Relaxed crystal structures

Ni2Ga2O5 (C2/m), relaxed in r2SCAN+U:
{"group": "C2/m", "cell": {"a": 10.189, "b": 5.838, "c": 24.156, "beta": 97.9}, "sites": [["Ga", "2a", 0, 0, 0], ["Ga", "4i", 0.2048, 0, 0.0984], ["Ga", "4i", 0.3988, 0, 0.2], ["Ga", "4i", 0.5933, 0, 0.3015], ["Ga", "4i", 0.7977, 0, 0.4001], ["Ga", "2c", 0, 0, 0.5], ["Ga", "4i", 0.6812, 0, 0.0265], ["Ga", "4i", 0.1167, 0, 0.375], ["Ga", "4i", 0.4782, 0, 0.425], ["Ni", "8j", 0.9504, 0.2553, 0.0989], ["Ni", "4i", 0.899, 0, 0.1999], ["Ni", "8j", 0.6487, 0.2501, 0.1999], ["Ni", "8j", 0.347, 0.2453, 0.301], ["Ni", "4f", 0.25, 0.25, 0.5], ["O", "4i", 0.863, 0, 0.0492], ["O", "4i", 0.346, 0, 0.0518], ["O", "8j", 0.6008, 0.2666, 0.0505], ["O", "4i", 0.5401, 0, 0.1534], ["O", "4i", 0.0555, 0, 0.1476], ["O", "8j", 0.3024, 0.233, 0.1508], ["O", "4i", 0.2574, 0, 0.2465], ["O", "4i", 0.7419, 0, 0.2525], ["O", "8j", 0.4952, 0.2331, 0.2491], ["O", "4i", 0.935, 0, 0.351], ["O", "4i", 0.4512, 0, 0.3474], ["O", "8j", 0.1968, 0.2662, 0.3498], ["O", "4i", 0.6596, 0, 0.4492], ["O", "4i", 0.1436, 0, 0.4533], ["O", "8j", 0.3987, 0.2654, 0.4504]]}

Ni2Ga2O5 (P21/m), relaxed in r2SCAN+U:
{"group": "P2_1/m", "cell": {"a": 40.673, "b": 3.01, "c": 5.831, "beta": 90}, "sites": [["Ga", "2e", 0.1001, 0.25, 0.1232], ["Ga", "2e", 0.0466, 0.25, 0.6247], ["Ga", "2e", 0.1199, 0.75, 0.6086], ["Ga", "2e", 0.0268, 0.75, 0.1388], ["Ga", "2e", 0.1935, 0.75, 0.3729], ["Ga", "2e", 0.1733, 0.25, 0.8883], ["Ga", "2e", 0.2464, 0.75, 0.8719], ["Ga", "2e", 0.2675, 0.25, 0.3729], ["Ni", "2e", 0.3203, 0.75, 0.6313], ["Ni", "2e", 0.3203, 0.75, 0.1132], ["Ni", "2e", 0.3719, 0.25, 0.873], ["Ni", "2e", 0.3714, 0.25, 0.3728], ["Ni", "2e", 0.423, 0.75, 0.6234], ["Ni", "2e", 0.423, 0.75, 0.1242], ["Ni", "2e", 0.4743, 0.25, 0.8746], ["Ni", "2e", 0.4743, 0.25, 0.3746], ["O", "2e", 0.1216, 0.25, 0.4], ["O", "2e", 0.0251, 0.25, 0.3479], ["O", "2e", 0.1242, 0.25, 0.8499], ["O", "2e", 0.0225, 0.25, 0.8978], ["O", "2e", 0.0744, 0.75, 0.1158], ["O", "2e", 0.0723, 0.75, 0.632], ["O", "2e", 0.1715, 0.75, 0.0975], ["O", "2e", 0.1693, 0.75, 0.6459], ["O", "2e", 0.2194, 0.25, 0.3764], ["O", "2e", 0.2208, 0.25, 0.8684], ["O", "2e", 0.2697, 0.75, 0.5991], ["O", "2e", 0.2694, 0.75, 0.1459], ["O", "2e", 0.3225, 0.25, 0.8722], ["O", "2e", 0.3169, 0.25, 0.3718], ["O", "2e", 0.3716, 0.75, 0.6189], ["O", "2e", 0.3716, 0.75, 0.1271], ["O", "2e", 0.4231, 0.25, 0.8739], ["O", "2e", 0.4229, 0.25, 0.3738], ["O", "2e", 0.4743, 0.75, 0.6244], ["O", "2e", 0.4743, 0.75, 0.1248]]}

Ni2Ga2O5 (Cmcm), relaxed in r2SCAN+U:
{"group": "Cmcm", "cell": {"a": 29.121, "b": 8.297, "c": 5.885}, "sites": [["Ga", "4a", 0, 0, 0], ["Ga", "4c", 0, 0.3658, 0.25], ["Ni", "8g", 0.0498, 0.7508, 0.25], ["Ga", "8e", 0.099, 0.5, 0], ["Ga", "8g", 0.1008, 0.1306, 0.25], ["Ga", "8g", 0.1515, 0.7594, 0.25], ["Ni", "8e", 0.1993, 0, 0], ["Ni", "8e", 0.1997, 0.5, 0], ["Ni", "8g", 0.2468, 0.2491, 0.25], ["O", "8f", 0, 0.2372, 0.9922], ["O", "8g", 0.0524, 0.4992, 0.25], ["O", "8g", 0.0467, 1.0003, 0.25], ["O", "16h", 0.1007, 0.2611, 0.9906], ["O", "8g", 0.1499, 0.9913, 0.25], ["O", "8g", 0.1451, 0.52, 0.25], ["O", "16h", 0.2, 0.2509, 0.98], ["O", "8g", 0.2507, -0.0008, 0.25]]}

Ni2Ga2O5 (P2), relaxed in r2SCAN+U:
{"group": "P2", "cell": {"a": 5.897, "b": 5.861, "c": 20.639, "beta": 90.29}, "sites": [["Ga", "1a", 0, 0, 0], ["Ga", "1c", 0.5, 0.0001, 0], ["Ga", "2e", 0.2489, 0.4983, 0.0518], ["Ga", "2e", 0.2546, -0.012, 0.1491], ["Ga", "2e", 0.7423, -0.005, 0.2516], ["Ga", "2e", 0.7522, 0.7421, 0.1015], ["Ga", "2e", 0.5049, 0.4875, 0.2027], ["Ga", "2e", 0.2428, 0.2409, 0.2985], ["Ga", "2e", 0.2427, 0.7379, 0.2983], ["Ni", "2e", 0.7512, 0.2443, 0.1002], ["Ni", "2e", -0.0017, 0.4884, 0.1998], ["Ni", "2e", 0.9867, -0.0107, 0.3989], ["Ni", "2e", 0.5103, -0.0107, 0.399], ["Ni", "2e", 0.9852, 0.4894, 0.3963], ["Ni", "2e", 0.5137, 0.4895, 0.3966], ["Ni", "2e", 0.2499, 0.2407, 0.4987], ["Ni", "2e", 0.2499, 0.7381, 0.4987], ["O", "2e", 0.2502, 0.2273, 1.0013], ["O", "2e", 0.2508, 0.7626, 0.9971], ["O", "2e", 0.9824, 0.5027, 0.0979], ["O", "2e", 0.5138, 0.5015, 0.1013], ["O", "2e", 0.9901, 0.9849, 0.0947], ["O", "2e", 0.5137, 0.9844, 0.0939], ["O", "2e", 0.257, 0.2521, 0.197], ["O", "2e", 0.2576, 0.7265, 0.1983], ["O", "2e", 0.7396, 0.2534, 0.1971], ["O", "2e", 0.7405, 0.7338, 0.1948], ["O", "2e", 0.0162, -0.0105, 0.2958], ["O", "2e", 0.4732, -0.0103, 0.2973], ["O", "2e", 0.028, 0.489, 0.2959], ["O", "2e", 0.4683, 0.4898, 0.2935], ["O", "2e", 0.2497, 0.2382, 0.3933], ["O", "2e", 0.2495, 0.7408, 0.3932], ["O", "2e", 0.7491, 0.2387, 0.4034], ["O", "2e", 0.7491, 0.7401, 0.4035], ["O", "1b", 0, -0.0106, 0.5], ["O", "1b", 0, 0.4894, 0.5], ["O", "1d", 0.5, -0.0106, 0.5], ["O", "1d", 0.5, 0.4894, 0.5]]}

Ni2Ga2O5 (Pmma), relaxed in r2SCAN+U:
{"group": "Pmma", "cell": {"a": 5.798, "b": 3.006, "c": 41.328}, "sites": [["Ga", "2e", 0.25, 0, 0.1252], ["Ga", "2e", 0.75, 0, 0.0746], ["Ga", "2f", 0.75, 0.5, 0.1471], ["Ga", "2f", 0.25, 0.5, 0.0527], ["Ga", "2e", 0.25, 0, 0.3251], ["Ga", "2e", 0.75, 0, 0.2743], ["Ga", "2f", 0.75, 0.5, 0.3468], ["Ga", "2f", 0.25, 0.5, 0.2525], ["Ni", "2a", 0, 0, 0], ["Ni", "4i", 0.0001, 0, 0.1998], ["Ni", "4i", 0.0094, 0, 0.3987], ["Ni", "2f", 0.25, 0.5, 0.4497], ["Ni", "2f", 0.75, 0.5, 0.4491], ["Ni", "2c", 0, 0, 0.5], ["O", "2f", 0.25, 0.5, 0.0057], ["O", "4i", 0.0184, 0, 0.0505], ["O", "2f", 0.25, 0.5, 0.0997], ["O", "2f", 0.75, 0.5, 0.1001], ["O", "4i", 0.9816, 0, 0.1493], ["O", "2f", 0.25, 0.5, 0.2054], ["O", "2f", 0.75, 0.5, 0.1941], ["O", "4i", 0.0187, 0, 0.2503], ["O", "2f", 0.25, 0.5, 0.2996], ["O", "2f", 0.75, 0.5, 0.2997], ["O", "4i", 0.9782, 0, 0.3486], ["O", "2f", 0.25, 0.5, 0.4011], ["O", "2f", 0.75, 0.5, 0.3953], ["O", "4i", 0.996, 0, 0.4493], ["O", "2f", 0.25, 0.5, 0.5002]]}

Ni2Ga2O5 (Cm), relaxed in r2SCAN+U:
{"group": "Cm", "cell": {"a": 20.921, "b": 2.947, "c": 5.941, "beta": 98.17}, "sites": [["Ga", "2a", 0, 0, 0.25], ["Ga", "2a", 0.0008, 0, 0.7474], ["Ga", "2a", 0.1444, 0, 0.0705], ["Ga", "2a", 0.3559, 0, 0.6765], ["Ni", "2a", 0.1457, 0, 0.5712], ["Ni", "2a", 0.2502, 0.5, 0.3734], ["Ni", "2a", 0.2501, 0.5, 0.8732], ["Ni", "2a", 0.3548, 0, 0.1753], ["O", "2a", 0.0523, 0, 0.0242], ["O", "2a", 0.0514, 0, 0.5244], ["O", "2a", 0.1527, 0.5, 0.307], ["O", "2a", 0.1527, 0.5, 0.8421], ["O", "2a", 0.2483, 0, 0.1225], ["O", "2a", 0.2519, 0, 0.624], ["O", "2a", 0.3478, 0.5, 0.4404], ["O", "2a", 0.3475, 0.5, 0.904], ["O", "2a", 0.449, 0, 0.2197], ["O", "2a", 0.4481, 0, 0.7246]]}

Ni2Ga2O5 (C2), relaxed in r2SCAN+U:
{"group": "C2", "cell": {"a": 10.151, "b": 5.867, "c": 24.124, "beta": 97.9}, "sites": [["Ga", "2a", 0, -0.0037, 0], ["Ga", "4c", 0.9455, 0.2591, 0.0983], ["Ga", "4c", 0.3986, 0.0037, 0.2], ["Ga", "4c", 0.3507, 0.7588, 0.3014], ["Ga", "4c", 0.7957, -0.0015, 0.4001], ["Ga", "2b", 0, 0, 0.5], ["Ga", "4c", 0.6726, 0.0042, 0.0265], ["Ga", "4c", 0.1231, 0.0058, 0.375], ["Ga", "4c", 0.4755, -0.0012, 0.425], ["Ni", "4c", 0.2008, 0.0043, 0.099], ["Ni", "4c", 0.9459, 0.7496, 0.0991], ["Ni", "4c", 0.8986, -0.0005, 0.2], ["Ni", "4c", 0.6479, 0.2502, 0.1986], ["Ni", "4c", 0.6488, 0.75, 0.2011], ["Ni", "4c", 0.5967, 0.0044, 0.301], ["Ni", "4c", 0.3506, 0.2497, 0.3007], ["Ni", "4c", 0.2501, 0.2505, 0.4999], ["O", "4c", 0.8578, 0.0107, 0.0503], ["O", "4c", 0.3521, 0.9956, 0.0518], ["O", "4c", 0.594, 0.2679, 0.0492], ["O", "4c", 0.5899, 0.7411, 0.0506], ["O", "4c", 0.539, 0.9919, 0.1509], ["O", "4c", 0.0448, 0.0122, 0.1478], ["O", "4c", 0.3027, 0.2372, 0.1535], ["O", "4c", 0.3085, 0.7648, 0.1506], ["O", "4c", 0.2578, 0.9917, 0.2488], ["O", "4c", 0.7519, 0.0127, 0.2522], ["O", "4c", 0.4944, 0.2371, 0.2464], ["O", "4c", 0.4887, 0.7649, 0.2493], ["O", "4c", 0.9381, 0.0103, 0.3494], ["O", "4c", 0.4447, 0.9958, 0.3474], ["O", "4c", 0.2042, 0.2663, 0.3512], ["O", "4c", 0.2072, 0.7439, 0.3502], ["O", "4c", 0.6575, 0.0016, 0.4491], ["O", "4c", 0.1444, 0.0002, 0.4533], ["O", "4c", 0.3994, 0.2675, 0.4501], ["O", "4c", 0.3985, 0.7321, 0.4506]]}

Ni2Ga2O5 (P2221), relaxed in r2SCAN+U:
{"group": "P222_1", "cell": {"a": 14.597, "b": 8.299, "c": 5.897}, "sites": [["Ga", "2a", -0.0002, 0, 0], ["Ga", "2c", 0, 0.3687, 0.25], ["Ga", "2b", 0.1954, 0.5, 0], ["Ga", "4e", 0.1996, 0.1284, 0.2526], ["Ga", "4e", 0.2961, 0.7594, 0.2509], ["Ga", "2d", 0.5, 0.749, 0.25], ["Ni", "4e", 0.0986, 0.7483, 0.2508], ["Ni", "2b", 0.8032, 0.5, 0], ["Ni", "2a", 0.397, 0, 0], ["Ni", "2a", 0.6036, 0, 0], ["Ni", "2b", 0.3964, 0.5, 0], ["Ni", "2b", 0.6059, 0.5, 0], ["Ni", "2d", 0.5, 0.2495, 0.25], ["O", "4e", -0.0004, 0.2365, 0.9938], ["O", "4e", 0.1039, 0.5004, 0.2415], ["O", "4e", 0.0931, -0.0014, 0.2491], ["O", "4e", 0.2025, 0.2587, 0.9932], ["O", "4e", 0.2027, 0.2521, 0.513], ["O", "4e", 0.3011, 0.9913, 0.2484], ["O", "4e", 0.2955, 0.5238, 0.2408], ["O", "4e", 0.4046, 0.2491, 0.9785], ["O", "4e", 0.4037, 0.2506, 0.5218], ["O", "2d", 0.5, 0.9989, 0.25], ["O", "2d", 0.5, 0.501, 0.25]]}

Ni2Ga2O5 (I212121), relaxed in r2SCAN+U:
{"group": "I2_12_12_1", "cell": {"a": 29.193, "b": 8.299, "c": 5.897}, "sites": [["Ga", "4a", 0.2499, 0, 0.25], ["Ga", "4b", 0.25, 0.3686, 0.5], ["Ga", "4a", 0.3476, 0.5, 0.25], ["Ga", "8d", 0.3499, 0.1282, 0.5025], ["Ga", "8d", 0.3981, 0.7597, 0.5007], ["Ga", "4c", 0.5, 0.75, 0.5003], ["Ni", "8d", 0.2993, 0.7484, 0.5008], ["Ni", "4a", 0.1517, 0.5, 0.25], ["Ni", "4a", 0.4488, 0, 0.25], ["Ni", "4a", 0.0515, 0, 0.25], ["Ni", "4a", 0.4479, 0.5, 0.25], ["Ni", "4a", 0.0532, 0.5, 0.25], ["Ni", "4c", 0.5, 0.25, 0.5], ["O", "8d", 0.2498, 0.2364, 0.2437], ["O", "8d", 0.3019, 0.5004, 0.4914], ["O", "8d", 0.2966, 0.9986, 0.4991], ["O", "8d", 0.3512, 0.2585, 0.2433], ["O", "8d", 0.3514, 0.2519, 0.763], ["O", "8d", 0.4008, 0.9916, 0.4983], ["O", "8d", 0.3975, 0.5241, 0.4907], ["O", "8d", 0.4523, 0.2482, 0.2283], ["O", "8d", 0.4519, 0.2497, 0.7718], ["O", "8d", 0.501, 0.999, 0.5018]]}

Ni2Ga2O5 (P2), relaxed in r2SCAN+U:
{"group": "P2", "cell": {"a": 5.868, "b": 14.713, "c": 8.297, "beta": 89.98}, "sites": [["Ga", "1a", 0, 0.002, 0], ["Ga", "1b", 0, 0.199, 0.5], ["Ga", "2e", 0.2511, 0.0065, 0.3714], ["Ga", "2e", 0.2493, 0.7956, 0.3725], ["Ga", "2e", 0.2502, 0.2012, 0.1257], ["Ga", "2e", 0.252, 0.2979, 0.76], ["Ga", "2e", 0.2511, 0.9035, 0.7283], ["Ga", "2e", 0.2504, 0.7026, 0.743], ["Ga", "2e", 0.2501, 0.5007, 0.751], ["Ni", "1c", 0.5, 0.0017, 0], ["Ni", "1d", 0.5, 0.1998, 0.5], ["Ni", "1a", 0, 0.8028, 0], ["Ni", "1c", 0.5, 0.8046, 0], ["Ni", "2e", 0.2522, 0.1015, 0.7524], ["Ni", "1a", 0, 0.3989, 0], ["Ni", "1b", 0, 0.3972, 0.5], ["Ni", "1c", 0.5, 0.3983, 0], ["Ni", "1d", 0.5, 0.395, 0.5], ["Ni", "1a", 0, 0.6065, 0], ["Ni", "1b", 0, 0.6016, 0.5], ["Ni", "1c", 0.5, 0.6064, 0], ["Ni", "1d", 0.5, 0.6014, 0.5], ["Ni", "2e", 0.2498, 0.5006, 0.2494], ["O", "2e", 0.9904, -0.0013, 0.2424], ["O", "2e", 0.5151, -0.0014, 0.2503], ["O", "2e", 0.2411, 0.1081, 0.5027], ["O", "2e", 0.2407, 0.0954, 0.0009], ["O", "2e", 0.992, 0.2046, 0.2588], ["O", "2e", 0.5116, 0.2043, 0.2508], ["O", "2e", 0.2484, 0.3033, 0.9912], ["O", "2e", 0.2415, 0.2972, 0.5243], ["O", "2e", 0.979, 0.4059, 0.2485], ["O", "2e", 0.5211, 0.4051, 0.2496], ["O", "2e", 0.2506, 0.5025, -0.0017], ["O", "2e", 0.251, 0.4983, 0.5014], ["O", "2e", 0.9794, 0.5964, 0.2513], ["O", "2e", 0.5204, 0.5962, 0.2514], ["O", "2e", 0.2505, 0.6961, 0.5096], ["O", "2e", 0.251, 0.7034, 0.9755], ["O", "2e", 0.9822, 0.8004, 0.252], ["O", "2e", 0.5165, 0.801, 0.2507], ["O", "2e", 0.2478, 0.9013, 0.4961], ["O", "2e", 0.2412, 0.9045, 0.9708]]}

Ni2Ga2O5 (P21/m), relaxed in r2SCAN+U:
{"group": "P2_1/m", "cell": {"a": 14.741, "b": 5.839, "c": 10.155, "beta": 125.27}, "sites": [["Ga", "2e", 0.1537, 0.25, 0.1253], ["Ga", "2e", 0.9404, 0.25, 0.1246], ["Ga", "2e", 0.4565, 0.25, 0.3792], ["Ga", "2e", 0.0902, 0.75, 0.2272], ["Ga", "2e", 0.3018, 0.75, 0.2508], ["Ga", "2e", 0.8956, 0.75, 0.2427], ["Ga", "2e", 0.4946, 0.25, 0.7395], ["Ga", "2e", 0.2993, 0.25, 0.7479], ["Ni", "2e", 0.2988, 0.75, 0.7465], ["Ni", "4f", 0.3026, 0.0043, 0.0026], ["Ni", "4f", 0.2976, 0.0033, 0.4947], ["Ni", "4f", 0.0971, 0.003, 0.4967], ["Ni", "2b", 0.5, 0, 0], ["O", "2e", 0.0003, 0.25, 0.0052], ["O", "2e", 0.2008, 0.25, 0.9917], ["O", "2e", 0.2127, 0.75, 0.015], ["O", "4f", 0.199, 0.9798, 0.2473], ["O", "4f", -0.0023, 0.9812, 0.246], ["O", "2e", 0.4004, 0.25, 0.5047], ["O", "2e", 0.3895, 0.75, 0.4851], ["O", "4f", 0.4021, 0.9833, 0.2509], ["O", "2e", 0.204, 0.25, 0.512], ["O", "2e", 0.1919, 0.75, 0.4826], ["O", "2e", 0.0101, 0.25, 0.5255], ["O", "4f", 0.396, 0.0172, 0.7463], ["O", "4f", 0.2046, 0.0142, 0.7512], ["O", "2e", 0.3948, 0.25, 0.9834], ["O", "2e", 0.4059, 0.75, 0.0127]]}

Ni2Ga2O5 (C2), relaxed in r2SCAN+U:
{"group": "C2", "cell": {"a": 8.31, "b": 29.114, "c": 5.888, "beta": 89.98}, "sites": [["Ga", "2a", 0, 0, 0], ["Ga", "2b", 0, 0.0002, 0.5], ["Ga", "4c", 0.3686, 0.0001, 0.2499], ["Ga", "2a", 0.5, 0.0979, 0], ["Ga", "2b", 0.5, 0.9023, 0.5], ["Ga", "4c", 0.1286, 0.1001, 0.2526], ["Ga", "4c", 0.1281, 0.9, 0.2476], ["Ga", "4c", 0.7594, 0.1489, 0.2508], ["Ga", "4c", 0.7594, 0.8511, 0.2489], ["Ga", "4c", 0.7495, 0.2533, 0.2502], ["Ni", "4c", 0.7485, 0.0495, 0.2507], ["Ni", "4c", 0.7486, 0.9505, 0.2492], ["Ni", "2b", 0.5, 0.0985, 0.5], ["Ni", "2a", 0.5, 0.9015, 0], ["Ni", "2a", 0, 0.1991, 0], ["Ni", "2b", 0, 0.1987, 0.5], ["Ni", "2a", 0.5, 0.1982, 0], ["Ni", "2b", 0.5, 0.1971, 0.5], ["Ni", "2a", 0, 0.8015, 0], ["Ni", "2b", 0, 0.8012, 0.5], ["Ni", "2a", 0.5, 0.8032, 0], ["Ni", "2b", 0.5, 0.802, 0.5], ["Ni", "4c", 0.2489, 0.2464, 0.25], ["O", "4c", 0.2363, -0.0003, 0.9938], ["O", "4c", 0.2363, 0.0001, 0.5062], ["O", "4c", 0.5006, 0.052, 0.2414], ["O", "4c", 0.5006, 0.948, 0.2584], ["O", "4c", 0.9987, 0.0467, 0.2491], ["O", "4c", 0.9984, 0.9533, 0.251], ["O", "4c", 0.2588, 0.1015, 0.9931], ["O", "4c", 0.2587, 0.8983, 0.5065], ["O", "4c", 0.2521, 0.1016, 0.5133], ["O", "4c", 0.252, 0.8982, 0.9873], ["O", "4c", 0.9918, 0.1511, 0.2484], ["O", "4c", 0.99, 0.8491, 0.2517], ["O", "4c", 0.5234, 0.1479, 0.2409], ["O", "4c", 0.5256, 0.8521, 0.259], ["O", "4c", 0.2484, 0.2027, 0.9748], ["O", "4c", 0.2496, 0.2022, 0.5247], ["O", "4c", 0.2497, 0.7976, 0.9881], ["O", "4c", 0.2487, 0.7971, 0.5109], ["O", "4c", 0.9916, 0.2515, 0.2493], ["O", "4c", 0.508, 0.2496, 0.2504]]}

Ni2Ga2O5 (C2/m), relaxed in r2SCAN+U:
{"group": "C2/m", "cell": {"a": 10.19, "b": 29.197, "c": 5.897, "beta": 125.48}, "sites": [["Ga", "2a", 0, 0, 0], ["Ga", "2c", 0, 0, 0.5], ["Ga", "4i", 0.3686, 0, 0.1234], ["Ga", "4h", 0, 0.5977, 0.5], ["Ga", "8j", 0.1282, 0.0999, 0.8756], ["Ga", "8j", 0.7597, 0.1481, 0.509], ["Ga", "4f", 0.25, 0.25, 0.5], ["Ni", "8j", 0.7483, 0.0493, 0.4958], ["Ni", "4g", 0, 0.5983, 0], ["Ni", "4g", 0, 0.1988, 0], ["Ni", "4h", 0, 0.1985, 0.5], ["Ni", "4h", 0, 0.6979, 0.5], ["Ni", "4g", 0, 0.6968, 0], ["Ni", "4e", 0.25, 0.25, 0], ["O", "4i", 0.2353, 0, 0.2445], ["O", "4i", 0.2377, 0, 0.7341], ["O", "8j", 0.5003, 0.0519, 0.2591], ["O", "8j", 0.9986, 0.0466, 0.7485], ["O", "8j", 0.2583, 0.1012, 0.2654], ["O", "8j", 0.252, 0.1014, 0.7394], ["O", "8j", 0.9916, 0.1508, 0.7431], ["O", "8j", 0.5241, 0.1475, 0.2832], ["O", "8j", 0.2483, 0.2023, 0.2699], ["O", "8j", 0.2496, 0.2019, 0.7277], ["O", "8j", 0.999, 0.251, 0.7495]]}

Ni2Ga2O5 (Pmma), relaxed in r2SCAN+U:
{"group": "Pmma", "cell": {"a": 5.802, "b": 3.006, "c": 20.623}, "sites": [["Ni", "2a", 0, 0, 0], ["Ni", "2f", 0.25, 0.5, 0.4987], ["Ni", "4i", 0.0099, 0, 0.6015], ["Ga", "2e", 0.25, 0, 0.1492], ["Ga", "2e", 0.25, 0, 0.749], ["Ga", "2f", 0.25, 0.5, 0.2945], ["Ga", "2f", 0.25, 0.5, 0.8945], ["O", "2c", 0, 0, 0.5], ["O", "2f", 0.25, 0.5, 0.2001], ["O", "2f", 0.25, 0.5, 0.3916], ["O", "2f", 0.25, 0.5, 0.5964], ["O", "2f", 0.25, 0.5, 0.8], ["O", "2f", 0.25, 0.5, 0.9887], ["O", "4i", 0.0188, 0, 0.8989], ["O", "4i", 0.0217, 0, 0.2982]]}

Ni2Ga2O5 (P-1), relaxed in r2SCAN+U:
{"group": "P-1", "cell": {"a": 5.798, "b": 5.999, "c": 20.737, "alpha": 90.05, "beta": 89.94, "gamma": 90.05}, "sites": [["Ni", "2i", 0, 0.2498, 0], ["Ni", "2i", 0.4999, 0.2498, 0], ["Ni", "2i", 0.2509, 0.0004, 0.4987], ["Ni", "2i", 0.2514, 0.4991, 0.4981], ["Ni", "2i", 0.007, 0.7497, 0.6025], ["Ni", "2i", 0.498, 0.2504, 0.602], ["Ni", "2i", 0.4914, 0.75, 0.6025], ["Ni", "2i", 0.2501, 0.0013, 0.2934], ["Ga", "2i", 0.0129, 0.2494, 0.6034], ["Ga", "2i", 0.2515, 0.4982, 0.2905], ["Ga", "2i", 0.2504, -0.0003, 0.8944], ["Ga", "2i", 0.2503, 0.4997, 0.8951], ["Ga", "2i", 0.2493, 0.2485, 0.1481], ["Ga", "2i", 0.2493, 0.7526, 0.1479], ["Ga", "2i", 0.2552, 0.2513, 0.7489], ["Ga", "2i", 0.2489, 0.7475, 0.7485], ["O", "2i", -0.0021, 0.2503, 0.5039], ["O", "2i", 0.5003, 0.2498, 0.4983], ["O", "2i", 0.2494, 0.0004, 0.1977], ["O", "2i", 0.2481, 0.501, 0.1986], ["O", "2i", 0.2387, 0.99, 0.3983], ["O", "2i", 0.2406, 0.5075, 0.396], ["O", "2i", 0.2437, 0.0088, 0.5967], ["O", "2i", 0.2429, 0.4913, 0.595], ["O", "2i", 0.2497, -0.0004, 0.7987], ["O", "2i", 0.2498, 0.4995, 0.8005], ["O", "2i", 0.2502, -0.0001, 0.9886], ["O", "2i", 0.2501, 0.5, 0.989], ["O", "2i", 0.0204, 0.2499, 0.8995], ["O", "2i", 0.0204, 0.7493, 0.8994], ["O", "2i", 0.4802, 0.2502, 0.8993], ["O", "2i", 0.4804, 0.7494, 0.8992], ["O", "2i", 0.0185, 0.2613, 0.3005], ["O", "2i", 0.0109, 0.7406, 0.3026], ["O", "2i", 0.484, 0.2601, 0.3012], ["O", "2i", 0.4785, 0.7394, 0.3004]]}
